Relaxed crystal structures

Re2Si3 (I4/mmm), relaxed in r2SCAN:
{"group": "I4/mmm", "cell": {"a": 3.089, "c": 13.572}, "sites": [["Re", "4e", 0, 0, 0.389], ["Si", "2a", 0, 0, 0], ["Si", "4e", 0, 0, 0.1992]]}

WSi2 (P6222), relaxed in r2SCAN:
{"group": "P6_222", "cell": {"a": 4.58, "c": 6.609}, "sites": [["W", "3d", 0.5, 0, 0.5], ["Si", "6j", 0.1636, 0.3272, 0.5]]}

WFe2Zn (Fm-3m), relaxed in r2SCAN:
{"group": "Fm-3m", "cell": {"a": 5.917}, "sites": [["W", "4a", 0, 0, 0], ["Zn", "4b", 0.5, 0.5, 0.5], ["Fe", "8c", 0.25, 0.25, 0.25]]}

WSi (P-6m2), relaxed in r2SCAN:
{"group": "P-6m2", "cell": {"a": 3.134, "c": 3.487}, "sites": [["W", "1a", 0, 0, 0], ["Si", "1d", "1/3", "2/3", 0.5]]}

W2FeAl2Si4 (I4/mmm), relaxed in r2SCAN:
{"group": "I4/mmm", "cell": {"a": 3.183, "c": 23.633}, "sites": [["Fe", "2a", 0, 0, 0], ["Si", "4e", 0, 0, 0.1101], ["Si", "4e", 0, 0, 0.2218], ["W", "4e", 0, 0, 0.3329], ["Al", "4e", 0, 0, 0.4473]]}

WAlSi2 (P42/mnm), relaxed in r2SCAN:
{"group": "P4_2/mnm", "cell": {"a": 6.67, "c": 6.322}, "sites": [["W", "4f", 0.3437, 0.3437, 0], ["Al", "4c", 0, 0.5, 0], ["Si", "8j", 0.1574, 0.1574, 0.2704]]}
